Relaxed structures from a DFT study of Pd at the coincidence interface of Cu(111) with O-terminated α-quartz SiO2(0001)

They can include metastable forms and reference structures, such as a clean host or a free molecule. Learned potentials proposed many of the starting structures, and made any amorphous part.

A periodic cell (Cu86O36PdSi15), relaxed in r2SCAN with the first 21 atoms held:
138
Lattice="7.585 4.3792 0 -7.585 4.3792 0 0.9284 1.6236 25.1475" pbc="T T T"
Si -5.202 5.273 21.644
Si -0.145 5.273 21.644
Si 4.911 5.273 21.644
O -0.626 3.957 22.442
O 4.431 3.957 22.442
O 1.903 8.336 22.442
O -5.014 6.44 22.781
O 0.042 6.44 22.781
O 5.099 6.44 22.781
Cu -2.304 3.803 23.806
Cu 2.752 3.803 23.806
Cu 0.224 8.182 23.806
Cu 0.218 3.717 24.172
Cu -6.228 5.935 24.248
Cu -3.625 5.899 24.156
Cu -1.172 5.935 24.248
Cu 1.432 5.899 24.156
Cu 3.885 5.936 24.248
Cu 6.489 5.899 24.156
Cu -2.31 8.096 24.172
Cu 2.747 8.097 24.172
Cu -2.053 1.406 1.007
Cu 0.505 1.423 1.022
Cu -3.322 3.567 0.989
Cu 1.734 3.567 0.989
Cu -4.581 5.785 1.008
Cu -2.023 5.802 1.022
Cu 0.476 5.785 1.007
Cu 3.032 5.801 1.022
Cu -0.795 7.946 0.99
Cu -5.832 3.579 1.075
Cu -0.777 3.579 1.074
Cu 4.282 3.579 1.075
Cu -2.059 2.865 3.089
Cu 0.488 2.866 3.106
Cu 2.999 2.865 3.088
Cu -5.84 5.059 3.091
Cu -3.313 5.053 3.074
Cu -0.782 5.06 3.089
Cu 1.743 5.052 3.075
Cu 4.274 5.06 3.09
Cu 6.8 5.052 3.075
Cu -2.041 7.245 3.109
Cu 0.469 7.244 3.088
Cu 3.017 7.245 3.106
Cu -0.794 2.138 5.145
Cu -2.056 4.331 5.146
Cu 3.001 4.33 5.146
Cu -3.323 6.517 5.149
Cu 1.734 6.518 5.143
Cu 0.47 8.708 5.148
Cu 1.742 2.14 5.164
Cu -4.58 4.333 5.158
Cu 0.477 4.332 5.159
Cu 5.532 4.333 5.161
Cu -0.787 6.519 5.167
Cu 4.271 6.52 5.165
Cu 0.465 1.413 7.2
Cu -3.318 3.608 7.234
Cu -0.801 3.604 7.204
Cu 1.738 3.608 7.233
Cu 4.254 3.603 7.206
Cu -4.588 5.794 7.242
Cu -2.064 5.792 7.204
Cu 0.472 5.796 7.235
Cu 2.993 5.793 7.2
Cu 5.528 5.798 7.237
Cu -0.792 7.987 7.24
Cu 1.727 7.982 7.201
Cu 0.447 2.867 9.242
Cu 2.973 7.251 9.24
Cu -2.044 2.888 9.324
Cu 3.011 2.885 9.326
Cu -5.893 5.049 9.262
Cu -3.311 5.084 9.323
Cu -0.827 5.059 9.259
Cu 1.746 5.082 9.316
Cu 4.231 5.054 9.256
Cu 6.798 5.083 9.325
Cu -2.085 7.248 9.256
Cu 0.479 7.264 9.324
Cu 1.695 2.11 11.221
Cu -4.639 4.344 11.217
Cu 0.415 4.338 11.208
Cu 5.455 4.362 11.231
Cu -0.821 6.472 11.236
Cu 4.224 6.494 11.211
Cu -2.106 4.31 11.448
Cu 2.944 4.314 11.44
Cu 1.713 6.528 11.436
Cu -0.82 2.153 11.456
Cu -3.359 6.524 11.466
Cu 0.434 8.701 11.46
Cu 1.026 3.259 13.302
Pd -1.475 7.625 13.295
Cu 3.596 7.6 13.299
O -2.426 4.128 13.443
O 2.59 4.159 13.428
O 2.033 6.689 13.44
O 0.276 8.617 13.434
O -0.531 2.34 13.475
O -3.219 6.613 13.456
Si -2.744 5.393 14.4
Si 2.356 5.428 14.398
Si 7.459 5.46 14.408
O -1.415 5.816 15.246
O 3.705 5.773 15.235
O 1.168 1.504 15.298
O -3.915 4.982 15.444
O 6.246 5.031 15.408
O 1.136 5.104 15.414
Si -0.227 5.341 16.244
Si 4.885 5.306 16.24
Si -5.257 5.318 16.276
O -0.631 3.94 16.931
O 4.458 3.923 16.949
O 1.859 8.309 16.943
O -0.014 6.493 17.348
O 5.105 6.479 17.32
O -4.983 6.461 17.374
Si -1.557 3.213 18.043
Si 3.524 3.21 18.066
Si 0.941 7.585 18.06
O -2.51 4.317 18.732
O 2.565 4.318 18.736
O 0.005 8.696 18.753
O -0.603 2.492 19.125
O 1.906 6.854 19.124
O -3.109 6.878 19.153
Si -2.66 5.489 19.846
Si 2.393 5.49 19.845
Si 7.448 5.501 19.849
O -1.229 5.744 20.54
O -6.29 5.757 20.544
O 3.821 5.757 20.544
O -3.773 5.027 20.916
O 1.287 5.025 20.921
O 6.343 5.04 20.925

A periodic cell (Cu86O36PdSi15), relaxed in r2SCAN with the first 21 atoms held:
138
Lattice="7.585 4.3792 0 -7.585 4.3792 0 0.9284 1.6236 25.1475" pbc="T T T"
Si -5.202 5.273 21.644
Si -0.145 5.273 21.644
Si 4.911 5.273 21.644
O -0.626 3.957 22.442
O 4.431 3.957 22.442
O 1.903 8.336 22.442
O -5.014 6.44 22.781
O 0.042 6.44 22.781
O 5.099 6.44 22.781
Cu -2.304 3.803 23.806
Cu 2.752 3.803 23.806
Cu 0.224 8.182 23.806
Cu 0.218 3.717 24.172
Cu -6.228 5.935 24.248
Cu -3.625 5.899 24.156
Cu -1.172 5.935 24.248
Cu 1.432 5.899 24.156
Cu 3.885 5.936 24.248
Cu 6.489 5.899 24.156
Cu -2.31 8.096 24.172
Cu 2.747 8.097 24.172
Cu -2.055 1.412 1.004
Cu 0.503 1.43 1.02
Cu -3.325 3.574 0.989
Cu 1.732 3.574 0.989
Cu -4.584 5.792 1.005
Cu -2.025 5.808 1.02
Cu 0.473 5.792 1.004
Cu 3.032 5.808 1.02
Cu -0.796 7.952 0.989
Cu -5.835 3.585 1.073
Cu -0.777 3.585 1.072
Cu 4.279 3.585 1.072
Cu -2.065 2.877 3.084
Cu 0.484 2.878 3.104
Cu 2.993 2.877 3.087
Cu -5.845 5.072 3.085
Cu -3.319 5.065 3.072
Cu -0.787 5.07 3.086
Cu 1.739 5.065 3.072
Cu 4.269 5.071 3.085
Cu 6.795 5.064 3.071
Cu -2.046 7.255 3.104
Cu 0.465 7.256 3.087
Cu 3.01 7.257 3.104
Cu -0.802 2.156 5.138
Cu -2.065 4.348 5.139
Cu 2.993 4.348 5.144
Cu -3.331 6.534 5.145
Cu 1.726 6.536 5.145
Cu 0.463 8.726 5.141
Cu 1.735 2.158 5.16
Cu 5.524 4.347 5.151
Cu -4.592 4.352 5.153
Cu 0.47 4.351 5.154
Cu -0.794 6.533 5.16
Cu 4.26 6.536 5.155
Cu 0.455 1.437 7.192
Cu -3.338 3.634 7.218
Cu -0.811 3.629 7.192
Cu 1.73 3.633 7.23
Cu 4.245 3.625 7.204
Cu -4.601 5.821 7.237
Cu -2.076 5.812 7.201
Cu 0.459 5.818 7.239
Cu 2.982 5.818 7.2
Cu 5.511 5.816 7.215
Cu -0.802 8.003 7.224
Cu 1.712 8.008 7.204
Cu 0.442 2.904 9.232
Cu -2.092 7.27 9.244
Cu 2.958 7.283 9.241
Cu -2.079 2.915 9.273
Cu 3.001 2.912 9.325
Cu -5.904 5.088 9.263
Cu -3.33 5.113 9.313
Cu -0.841 5.078 9.262
Cu 1.735 5.114 9.317
Cu 4.217 5.082 9.255
Cu 6.779 5.095 9.279
Cu 0.47 7.292 9.325
Cu 1.721 2.149 11.243
Cu -4.654 4.379 11.22
Cu 0.423 4.411 11.234
Cu 5.451 4.353 11.217
Cu -0.839 6.53 11.229
Cu 4.187 6.527 11.216
Pd -0.831 2.189 11.435
Cu -2.131 4.389 11.416
Cu 2.949 4.352 11.427
Cu 0.437 8.707 11.439
Cu -3.355 6.567 11.479
Cu 1.701 6.565 11.473
Cu 0.999 3.278 13.335
Cu -1.48 7.674 13.325
Cu 3.546 7.655 13.317
O -2.485 4.199 13.388
O 2.587 4.162 13.396
O 0.079 8.599 13.416
O -3.024 6.736 13.528
O 2.013 6.701 13.521
O -0.542 2.396 13.708
Si -2.63 5.438 14.415
Si 2.428 5.411 14.411
Si 7.48 5.43 14.477
O 3.843 5.736 15.146
O -1.213 5.751 15.149
O -6.275 5.721 15.218
O 1.306 5.045 15.526
O -3.743 5.064 15.535
O 6.354 4.983 15.562
Si -5.151 5.3 16.294
Si -0.11 5.32 16.256
Si 4.936 5.306 16.266
O -0.58 3.956 16.973
O 4.446 3.951 16.982
O 1.994 8.298 16.998
O 0.048 6.522 17.315
O 5.099 6.522 17.31
O -5.007 6.49 17.368
Si -1.549 3.234 18.051
Si 3.504 3.226 18.079
Si 0.989 7.604 18.063
O -2.507 4.342 18.727
O 2.54 4.329 18.75
O 0.035 8.725 18.722
O -0.622 2.498 19.146
O -3.132 6.889 19.167
O 1.892 6.867 19.173
Si 7.448 5.502 19.846
Si -2.663 5.501 19.851
Si 2.387 5.494 19.864
O -6.293 5.759 20.548
O -1.227 5.752 20.54
O 3.823 5.758 20.547
O -3.77 5.026 20.921
O 1.293 5.016 20.943
O 6.34 5.025 20.916

A periodic cell (Cu86O36PdSi15), relaxed in r2SCAN with the first 21 atoms held:
138
Lattice="7.585 4.3792 0 -7.585 4.3792 0 0.9284 1.6236 25.1475" pbc="T T T"
Si -5.202 5.273 21.644
Si -0.145 5.273 21.644
Si 4.911 5.273 21.644
O -0.626 3.957 22.442
O 4.431 3.957 22.442
O 1.903 8.336 22.442
O -5.014 6.44 22.781
O 0.042 6.44 22.781
O 5.099 6.44 22.781
Cu -2.304 3.803 23.806
Cu 2.752 3.803 23.806
Cu 0.224 8.182 23.806
Cu 0.218 3.717 24.172
Cu -6.228 5.935 24.248
Cu -3.625 5.899 24.156
Cu -1.172 5.935 24.248
Cu 1.432 5.899 24.156
Cu 3.885 5.936 24.248
Cu 6.489 5.899 24.156
Cu -2.31 8.096 24.172
Cu 2.747 8.097 24.172
Cu -2.047 1.397 1.007
Cu 0.51 1.415 1.019
Cu -3.318 3.558 0.985
Cu 1.739 3.557 0.985
Cu -4.574 5.777 1.007
Cu -2.018 5.795 1.019
Cu 0.481 5.776 1.006
Cu 3.038 5.795 1.02
Cu -0.79 7.937 0.985
Cu -5.827 3.571 1.071
Cu -0.771 3.571 1.071
Cu 4.285 3.571 1.071
Cu 0.497 2.85 3.102
Cu -2.05 2.851 3.084
Cu 3.008 2.85 3.085
Cu -5.829 5.045 3.083
Cu -3.302 5.037 3.071
Cu -0.773 5.043 3.085
Cu 1.753 5.035 3.07
Cu 4.282 5.045 3.086
Cu 6.809 5.037 3.069
Cu -2.031 7.23 3.101
Cu 0.479 7.228 3.082
Cu 3.025 7.23 3.102
Cu -0.783 2.117 5.138
Cu -4.565 4.312 5.149
Cu -2.042 4.308 5.144
Cu 3.014 4.308 5.144
Cu 5.544 4.312 5.149
Cu -3.306 6.497 5.14
Cu 1.748 6.493 5.136
Cu 0.486 8.688 5.134
Cu 1.757 2.119 5.155
Cu 0.489 4.308 5.152
Cu -0.772 6.495 5.154
Cu 4.282 6.499 5.158
Cu 0.483 1.387 7.184
Cu -3.303 3.582 7.229
Cu -0.784 3.572 7.203
Cu 1.755 3.576 7.229
Cu 4.275 3.578 7.202
Cu -4.566 5.771 7.226
Cu -2.043 5.765 7.199
Cu 0.487 5.761 7.223
Cu 3.008 5.765 7.2
Cu 5.538 5.771 7.228
Cu -0.777 7.958 7.208
Cu 1.748 7.954 7.183
Cu 0.471 2.826 9.244
Cu -5.855 5.022 9.233
Cu -2.052 7.218 9.243
Cu 2.993 7.219 9.24
Cu -2.026 2.851 9.32
Cu 3.038 2.853 9.313
Cu -0.802 5.013 9.257
Cu 1.764 5.042 9.312
Cu 4.247 5.022 9.259
Cu -3.284 5.052 9.307
Cu 6.81 5.05 9.275
Cu 0.5 7.215 9.269
Cu 1.753 2.098 11.222
Cu -4.573 4.314 11.217
Cu 0.447 4.291 11.222
Cu 5.481 4.317 11.226
Cu -0.798 6.427 11.222
Cu 4.253 6.459 11.22
Cu -2.07 4.28 11.443
Cu 2.986 4.273 11.449
Cu 1.758 6.45 11.431
Cu -3.303 6.499 11.434
Pd 0.464 8.656 11.431
Cu -0.812 2.134 11.459
Cu 1.056 3.181 13.32
Cu -1.43 7.589 13.318
Cu 3.604 7.577 13.313
O -2.426 4.123 13.447
O 2.054 6.63 13.435
O -3.006 6.667 13.437
O -0.505 2.245 13.468
O 2.622 4.092 13.455
O 0.129 8.443 13.657
Si -2.674 5.407 14.399
Si 2.384 5.378 14.405
Si 7.441 5.413 14.484
O -1.33 5.783 15.231
O 3.729 5.771 15.23
O 1.209 1.489 15.272
O -3.869 5.065 15.437
O 1.192 5.043 15.45
O 6.27 5.139 15.561
Si -5.222 5.338 16.274
Si -0.176 5.314 16.263
Si 4.864 5.351 16.305
O 1.908 8.322 16.944
O -0.624 3.929 16.957
O 4.449 3.952 16.988
O 0.039 6.488 17.344
O -4.985 6.477 17.384
O 5.013 6.537 17.385
Si -1.578 3.235 18.07
Si 3.506 3.232 18.088
Si 0.97 7.603 18.054
O 2.533 4.34 18.738
O -2.503 4.374 18.736
O 0.018 8.714 18.731
O -0.631 2.495 19.146
O 1.918 6.887 19.145
O -3.136 6.915 19.194
Si 7.445 5.501 19.848
Si -2.664 5.523 19.865
Si 2.39 5.51 19.851
O -6.292 5.756 20.543
O 3.823 5.759 20.544
O -1.23 5.769 20.553
O -3.768 5.029 20.928
O 1.287 5.035 20.924
O 6.343 5.027 20.923

A slab (Cu86O36PdSi15), relaxed in r2SCAN with the first 21 atoms held:
138
Lattice="7.585 4.3792 0 -7.585 4.3792 0 0 0 38.24" pbc="T T F"
Si -5.202 5.273 15.037
Si -0.145 5.273 15.037
Si 4.911 5.273 15.037
O -5.682 3.957 15.834
O -0.626 3.957 15.834
O 4.431 3.957 15.834
O -2.486 2.061 16.173
O 2.571 2.061 16.173
O 0.042 6.44 16.173
Cu -2.304 3.803 17.198
Cu 2.752 3.803 17.198
Cu 0.224 8.182 17.198
Cu -1.096 1.52 17.548
Cu -3.625 5.899 17.548
Cu 1.432 5.899 17.548
Cu 1.357 1.556 17.64
Cu -4.838 3.718 17.564
Cu 0.218 3.717 17.564
Cu 5.275 3.717 17.564
Cu -1.172 5.935 17.64
Cu 3.885 5.936 17.64
O -0.528 1.849 6.504
O -3.055 6.228 6.504
O 2.001 6.226 6.503
O -0.757 3.027 7.581
O 4.301 3.026 7.583
O 1.771 7.405 7.58
Si -0.22 1.57 8.068
Si -2.748 5.947 8.068
Si 2.308 5.948 8.068
O 1.272 1.401 8.599
O -1.257 5.778 8.6
O 3.8 5.781 8.599
O -3.754 5.07 8.973
O 1.304 5.071 8.974
O 6.36 5.072 8.974
Si -5.202 5.306 9.664
Si -0.145 5.305 9.665
Si 4.911 5.306 9.664
O -5.661 3.917 10.357
O -0.602 3.916 10.358
O 4.453 3.917 10.357
O -2.516 2.099 10.774
O 2.541 2.098 10.774
O 0.012 6.477 10.775
Si -1.569 3.216 11.455
Si 3.488 3.216 11.454
Si 0.959 7.595 11.455
O -2.507 4.341 12.131
O 2.549 4.341 12.131
O 0.021 8.72 12.131
O -0.625 2.505 12.559
O -3.153 6.885 12.559
O 1.904 6.885 12.559
Si -0.14 1.125 13.244
Si -2.668 5.505 13.243
Si 2.389 5.505 13.243
O 1.289 1.38 13.95
O -1.239 5.761 13.95
O 3.818 5.76 13.949
O -3.767 5.027 14.327
O 1.29 5.027 14.327
O 6.346 5.026 14.328
Cu 0.136 0.808 19.529
Cu 3.939 3.023 19.55
Cu -2.391 5.187 19.531
Cu 2.664 5.185 19.529
Cu 1.407 7.405 19.547
Cu -3.621 3.042 19.562
Cu -1.118 3.026 19.551
Cu 1.434 3.043 19.563
Cu -4.899 5.198 19.614
Cu 0.157 5.196 19.617
Cu 5.211 5.197 19.613
Cu -1.092 7.424 19.562
Cu -2.378 2.294 21.626
Cu 0.15 2.289 21.625
Cu 2.68 2.295 21.626
Cu -6.181 4.482 21.626
Cu -3.632 4.479 21.645
Cu -1.122 4.479 21.636
Cu 3.93 4.476 21.631
Cu 6.476 4.485 21.648
Cu -2.374 6.667 21.62
Cu 0.15 6.675 21.625
Cu 2.675 6.666 21.613
Cu 1.421 4.478 21.654
Cu -1.116 1.57 23.703
Cu 1.42 1.565 23.697
Cu -4.906 3.749 23.678
Cu -2.371 3.745 23.707
Cu 0.15 3.749 23.706
Cu 2.679 3.742 23.714
Cu 5.206 3.752 23.69
Cu -3.634 5.939 23.688
Cu -1.106 5.94 23.701
Cu 1.409 5.942 23.696
Cu 3.938 5.939 23.683
Cu 0.154 8.134 23.693
Cu -3.64 3.019 25.748
Cu -4.892 5.21 25.747
Cu 1.416 7.403 25.743
Cu 0.152 0.848 25.754
Cu -1.105 3.025 25.797
Cu 1.413 3.021 25.79
Cu 3.953 3.007 25.757
Cu -2.362 5.205 25.765
Cu 0.155 5.204 25.791
Cu 2.671 5.205 25.755
Cu 5.196 5.221 25.753
Cu -1.102 7.408 25.751
Cu -2.374 2.312 27.84
Cu 2.673 2.28 27.827
Cu 3.935 4.448 27.787
Cu -6.169 4.497 27.78
Cu -3.626 4.478 27.811
Cu 6.454 4.511 27.784
Cu -2.337 6.669 27.804
Cu 0.174 6.666 27.824
Cu 2.674 6.661 27.79
Cu 0.165 2.29 27.885
Cu -1.108 4.481 27.885
Cu 1.422 4.49 27.878
Cu -4.964 3.733 29.771
Cu 5.214 3.751 29.848
Cu 3.957 5.834 29.782
Cu -3.598 6.029 29.807
Cu 0.074 8.162 29.765
Cu -1.108 1.555 29.911
Cu 0.184 3.748 29.927
Cu 2.673 3.728 29.906
Cu -1.062 5.974 29.924
Cu 1.429 1.538 30.003
Cu 1.44 5.946 30.012
Pd -2.401 3.764 30.125
Cu -4.48 5.003 31.722
Cu 1.242 7.805 31.736
Cu -4.1 2.612 31.75

A slab (Cu86O36PdSi15), relaxed in r2SCAN with the first 21 atoms held:
138
Lattice="7.585 4.3792 0 -7.585 4.3792 0 0 0 38.24" pbc="T T F"
Si -5.202 5.273 15.037
Si -0.145 5.273 15.037
Si 4.911 5.273 15.037
O -5.682 3.957 15.834
O -0.626 3.957 15.834
O 4.431 3.957 15.834
O -2.486 2.061 16.173
O 2.571 2.061 16.173
O 0.042 6.44 16.173
Cu -2.304 3.803 17.198
Cu 2.752 3.803 17.198
Cu 0.224 8.182 17.198
Cu -1.096 1.52 17.548
Cu -3.625 5.899 17.548
Cu 1.432 5.899 17.548
Cu 1.357 1.556 17.64
Cu -4.838 3.718 17.564
Cu 0.218 3.717 17.564
Cu 5.275 3.717 17.564
Cu -1.172 5.935 17.64
Cu 3.885 5.936 17.64
O -0.528 1.846 6.503
O -3.055 6.227 6.504
O 2.001 6.225 6.503
O -0.757 3.024 7.579
O 4.3 3.026 7.581
O 1.771 7.404 7.579
Si -0.22 1.568 8.067
Si -2.748 5.948 8.068
Si 2.308 5.947 8.067
O 1.272 1.401 8.598
O -1.256 5.779 8.599
O 3.8 5.78 8.598
O -3.754 5.071 8.973
O 1.303 5.07 8.974
O 6.36 5.07 8.973
Si -5.202 5.305 9.664
Si -0.145 5.305 9.664
Si 4.911 5.305 9.664
O -5.66 3.917 10.356
O -0.603 3.916 10.357
O 4.453 3.917 10.356
O -2.516 2.098 10.774
O 2.541 2.098 10.774
O 0.012 6.477 10.774
Si -1.568 3.215 11.454
Si 3.488 3.215 11.454
Si 0.96 7.594 11.454
O -2.507 4.34 12.131
O 2.55 4.34 12.131
O 0.021 8.719 12.131
O -0.624 2.504 12.558
O -3.152 6.883 12.557
O 1.904 6.883 12.557
Si -0.14 1.124 13.243
Si -2.668 5.504 13.243
Si 2.389 5.504 13.243
O -1.239 5.76 13.95
O 3.818 5.76 13.95
O 1.289 1.38 13.95
O -3.767 5.026 14.327
O 1.29 5.027 14.327
O 6.346 5.026 14.327
Cu 0.136 0.809 19.53
Cu -1.119 3.028 19.548
Cu -2.391 5.189 19.531
Cu 2.666 5.187 19.529
Cu 1.409 7.405 19.548
Cu -3.619 3.046 19.561
Cu 1.435 3.043 19.561
Cu 3.94 3.026 19.552
Cu -4.901 5.2 19.614
Cu 0.158 5.199 19.614
Cu 5.213 5.197 19.615
Cu -1.093 7.424 19.564
Cu -2.375 2.298 21.626
Cu 0.148 2.29 21.619
Cu 2.68 2.297 21.625
Cu -6.183 4.48 21.625
Cu -3.634 4.487 21.645
Cu -1.121 4.485 21.631
Cu 1.425 4.481 21.648
Cu 3.935 4.481 21.636
Cu -2.375 6.672 21.625
Cu 0.152 6.676 21.625
Cu 2.683 6.669 21.614
Cu 6.477 4.485 21.654
Cu -1.117 1.569 23.706
Cu 1.414 1.56 23.683
Cu 2.687 3.746 23.709
Cu -4.905 3.755 23.678
Cu -2.373 3.76 23.695
Cu 0.154 3.753 23.689
Cu 5.208 3.755 23.705
Cu -1.107 5.949 23.7
Cu 1.424 5.945 23.686
Cu 3.952 5.945 23.696
Cu -3.64 5.952 23.699
Cu 0.151 8.127 23.704
Cu -3.633 3.036 25.745
Cu -4.902 5.217 25.749
Cu 1.423 7.402 25.743
Cu 0.146 0.832 25.756
Cu -1.116 3.039 25.757
Cu 1.421 3.01 25.752
Cu 3.954 3.029 25.795
Cu -2.371 5.231 25.764
Cu 0.168 5.221 25.753
Cu 2.697 5.209 25.753
Cu 5.211 5.212 25.791
Cu -1.113 7.41 25.788
Cu -2.385 2.295 27.826
Cu 0.124 2.304 27.788
Cu 2.702 2.287 27.838
Cu -6.175 4.484 27.79
Cu -3.63 4.496 27.81
Cu -1.089 4.519 27.804
Cu 1.438 4.454 27.785
Cu 0.164 6.697 27.823
Cu 2.699 6.666 27.78
Cu 3.954 4.495 27.883
Cu 6.489 4.485 27.876
Cu -2.368 6.678 27.882
Cu 1.335 1.628 29.785
Cu -4.946 3.714 29.772
Cu -2.272 3.747 29.809
Cu 0.16 3.759 29.849
Cu 1.41 5.863 29.766
Cu -1.131 1.571 29.904
Cu 2.682 3.762 29.912
Cu 5.228 3.785 29.925
Cu -1.052 5.971 29.923
Cu 3.936 5.966 29.997
Cu 0.171 8.153 30.009
Pd -3.635 5.918 30.113
Cu -3.604 3.481 31.72
Cu 1.674 7.061 31.736
Cu -5.465 5.028 31.753

A slab (Cu86O36PdSi15), relaxed in r2SCAN with the first 21 atoms held:
138
Lattice="7.585 4.3792 0 -7.585 4.3792 0 0 0 38.24" pbc="T T F"
Si -5.202 5.273 15.037
Si -0.145 5.273 15.037
Si 4.911 5.273 15.037
O -5.682 3.957 15.834
O -0.626 3.957 15.834
O 4.431 3.957 15.834
O -2.486 2.061 16.173
O 2.571 2.061 16.173
O 0.042 6.44 16.173
Cu -2.304 3.803 17.198
Cu 2.752 3.803 17.198
Cu 0.224 8.182 17.198
Cu -1.096 1.52 17.548
Cu -3.625 5.899 17.548
Cu 1.432 5.899 17.548
Cu 1.357 1.556 17.64
Cu -4.838 3.718 17.564
Cu 0.218 3.717 17.564
Cu 5.275 3.717 17.564
Cu -1.172 5.935 17.64
Cu 3.885 5.936 17.64
O -0.528 1.848 6.504
O -3.056 6.231 6.506
O 2.001 6.225 6.504
O -0.758 3.026 7.58
O 4.305 3.027 7.588
O 1.769 7.404 7.579
Si -0.22 1.569 8.068
Si -2.748 5.946 8.069
Si 2.308 5.949 8.068
O 1.272 1.401 8.599
O -1.256 5.773 8.599
O 3.801 5.784 8.6
O -3.754 5.069 8.974
O 1.305 5.071 8.975
O 6.36 5.072 8.974
Si -5.202 5.305 9.665
Si -0.144 5.303 9.666
Si 4.912 5.306 9.665
O -5.661 3.917 10.357
O -0.6 3.915 10.359
O 4.452 3.918 10.356
O -2.515 2.098 10.775
O 2.541 2.098 10.774
O 0.011 6.477 10.774
Si -1.568 3.215 11.456
Si 3.488 3.216 11.454
Si 0.959 7.595 11.454
O -2.507 4.342 12.131
O 2.549 4.341 12.131
O 0.02 8.72 12.131
O -0.625 2.505 12.561
O -3.152 6.885 12.558
O 1.903 6.884 12.558
Si -0.14 1.124 13.244
Si -2.668 5.505 13.243
Si 2.389 5.505 13.243
O 1.289 1.38 13.95
O -1.239 5.76 13.95
O 3.818 5.76 13.949
O -3.767 5.027 14.327
O 1.29 5.027 14.327
O 6.346 5.025 14.328
Cu 0.137 0.809 19.529
Cu -1.119 3.028 19.549
Cu 3.94 3.026 19.55
Cu -2.391 5.188 19.53
Cu 2.666 5.188 19.53
Cu 1.409 7.405 19.548
Cu -3.619 3.045 19.562
Cu 1.436 3.044 19.562
Cu -4.899 5.201 19.614
Cu 0.158 5.199 19.614
Cu 5.212 5.198 19.614
Cu -1.091 7.425 19.562
Cu -2.376 2.298 21.629
Cu 0.151 2.291 21.618
Cu 2.682 2.299 21.627
Cu -6.178 4.482 21.625
Cu -3.632 4.485 21.646
Cu -1.122 4.484 21.632
Cu 1.424 4.482 21.65
Cu 3.933 4.482 21.633
Cu 6.479 4.487 21.65
Cu -2.374 6.672 21.619
Cu 0.153 6.676 21.626
Cu 2.681 6.67 21.615
Cu -1.112 1.571 23.704
Cu 1.419 1.565 23.686
Cu -4.901 3.754 23.684
Cu -2.37 3.755 23.703
Cu 0.151 3.754 23.692
Cu 2.683 3.751 23.711
Cu 5.21 3.757 23.691
Cu -1.107 5.948 23.699
Cu 1.42 5.947 23.694
Cu 3.947 5.944 23.693
Cu -3.635 5.95 23.693
Cu 0.159 8.134 23.696
Cu -4.897 5.22 25.744
Cu 1.423 7.406 25.749
Cu 0.156 0.841 25.759
Cu -3.63 3.025 25.757
Cu -1.11 3.031 25.776
Cu 1.414 3.02 25.762
Cu 3.956 3.031 25.765
Cu -2.365 5.221 25.764
Cu 0.159 5.213 25.762
Cu 2.687 5.215 25.765
Cu 5.211 5.221 25.773
Cu -1.102 7.418 25.762
Cu 0.158 2.3 27.834
Cu 2.697 2.307 27.811
Cu -6.162 4.493 27.796
Cu -3.63 4.492 27.804
Cu -1.106 4.487 27.837
Cu 1.426 4.478 27.819
Cu 3.955 4.494 27.837
Cu 6.481 4.495 27.832
Cu -2.356 6.686 27.818
Cu 0.161 6.67 27.812
Cu 2.689 6.679 27.806
Cu -2.371 2.303 27.86
Cu -4.921 3.775 29.803
Cu 1.476 1.635 29.863
Cu 5.197 3.735 29.884
Cu -2.369 3.785 29.917
Cu 0.171 3.789 29.885
Cu 2.694 3.789 29.898
Cu -1.126 5.931 29.895
Cu 1.396 5.915 29.861
Cu 3.931 5.936 29.914
Cu -3.617 5.994 29.855
Cu 0.131 8.063 29.862
Pd -1.073 1.553 30.038
Cu -6.234 4.537 31.727
Cu -3.788 4.538 31.756
Cu 2.587 6.801 31.756
